Relaxed structures from a DFT study of these cases:
- perovskite CaTiO3 with 4 Sn for Ti in 8 formula units; one quasi-random cell, stress-free
- perovskite CaSnO3; stress-free

They can include metastable forms, forms that only their symmetry keeps from distorting, and reference structures, such as a clean host or a free molecule. Many lattices were held, and may come from another functional. Learned potentials proposed many of the starting structures, and made any amorphous part.

A crystal, started in the perovskite structure (8 Ca, 24 O, 4 Sn and 4 Ti atoms), relaxed in PBEsol with the lattice free:
40
Lattice="7.7841 -0.1103 -0.0026 -0.1102 7.782 -0.0023 -0.0026 -0.0023 7.7299" pbc="T T T"
O 6.022 2.366 0.048
Ca 3.902 3.498 0.004
O 5.122 5.472 -0.002
O 6.206 -0.022 1.519
O 7.693 5.308 1.468
O 3.884 1.546 1.604
O 2.271 3.804 1.605
Ti 5.704 1.834 1.916
Sn 5.744 5.745 1.921
Sn 1.857 5.806 1.931
Ti 1.826 1.945 1.999
O 1.582 0.031 2.268
O 0.016 2.276 2.25
O 5.432 3.729 2.346
O 3.804 6.179 2.398
Ca 7.664 0.18 3.836
O 5.594 1.352 3.809
Ca 7.491 3.895 3.835
Ca 3.589 0.135 3.885
O 2.291 2.132 3.854
Ca 3.612 4.018 3.855
O 1.59 5.358 3.918
O 6.348 6.016 3.855
O 5.376 3.798 5.332
O 0.027 2.329 5.446
O 3.733 6.176 5.416
O 1.576 0.023 5.473
Ti 1.879 1.816 5.825
Sn 5.804 1.862 5.794
Ti 1.869 5.698 5.819
Sn 5.737 5.751 5.793
O 3.793 1.537 6.134
O 2.229 3.896 6.134
O 6.224 -0.076 6.249
O -0.039 5.472 6.192
O 1.549 1.716 7.712
Ca 0.204 3.682 7.698
O 2.101 6.278 7.677
Ca 0.103 7.572 7.718
Ca 3.967 7.596 7.718

A crystal, started in the perovskite structure (8 Ca, 24 O, 4 Sn and 4 Ti atoms), relaxed in r2SCAN+rVV10 with the lattice free:
40
Lattice="7.7792 -0.1018 -0.0016 -0.1018 7.7767 -0.0016 -0.0017 -0.0016 7.7311" pbc="T T T"
O 6.017 2.353 0.046
Ca 3.905 3.516 0.004
O 5.154 5.476 -0.001
O 6.196 -0.021 1.53
O 7.694 5.323 1.488
O 3.881 1.55 1.615
O 2.267 3.81 1.613
Ti 5.712 1.842 1.92
Sn 5.747 5.747 1.924
Sn 1.861 5.804 1.931
Ti 1.834 1.943 1.99
O 0.015 2.275 2.242
O 1.583 0.028 2.258
O 5.434 3.739 2.339
O 3.807 6.174 2.377
Ca 7.662 0.172 3.84
O 5.597 1.372 3.815
Ca 7.5 3.898 3.842
Ca 3.599 0.133 3.881
O 2.281 2.132 3.857
Ca 3.621 4.017 3.862
O 1.593 5.376 3.915
O 6.322 6.015 3.858
O 5.385 3.8 5.354
O 3.744 6.167 5.42
O 1.578 0.022 5.481
O 0.025 2.32 5.461
Ti 1.884 1.825 5.82
Sn 5.802 1.866 5.796
Ti 1.873 5.708 5.818
Sn 5.741 5.753 5.796
O 3.797 1.543 6.125
O 2.232 3.894 6.124
O 6.212 -0.07 6.233
O -0.037 5.472 6.187
O 1.561 1.717 7.717
Ca 0.199 3.686 7.705
O 2.108 6.257 7.682
Ca 0.102 7.575 7.72
Ca 3.968 7.599 7.724

A crystal, started in the perovskite structure (8 Ca, 24 O, 4 Sn and 4 Ti atoms), relaxed in LDA with the lattice free:
40
Lattice="7.7035 -0.1175 -0.0006 -0.1175 7.7002 -0.0008 -0.0006 -0.0008 7.6505" pbc="T T T"
Ca 3.859 3.448 0.006
O 5.05 5.404 0.001
Ca 3.934 7.514 0.001
O 5.958 2.347 0.051
O 7.606 5.237 1.446
O 6.141 -0.026 1.492
O 3.828 1.523 1.591
O 2.246 3.763 1.586
Ti 5.665 1.815 1.903
Sn 1.83 5.743 1.912
Sn 5.679 5.68 1.905
Ti 1.821 1.914 1.955
O 0 2.254 2.232
O 1.555 0.027 2.252
O 5.363 3.685 2.336
O 3.759 6.119 2.382
Ca 3.545 0.137 3.844
Ca 7.59 0.187 3.804
O 5.531 1.32 3.773
O 2.266 2.107 3.824
Ca 7.403 3.847 3.797
Ca 3.561 3.982 3.82
O 6.293 5.952 3.818
O 1.564 5.289 3.879
O 5.311 3.751 5.27
O 1.558 0.009 5.415
O 0.026 2.306 5.387
O 3.691 6.109 5.351
Sn 5.742 1.836 5.738
Sn 5.674 5.685 5.736
Ti 1.867 1.816 5.751
Ti 1.842 5.658 5.756
O 3.753 1.509 6.084
O 2.206 3.842 6.075
O -0.044 5.408 6.136
O 6.166 -0.08 6.196
O 1.528 1.693 7.643
Ca 0.214 3.639 7.618
O 2.081 6.217 7.599
Ca 0.103 7.488 7.637
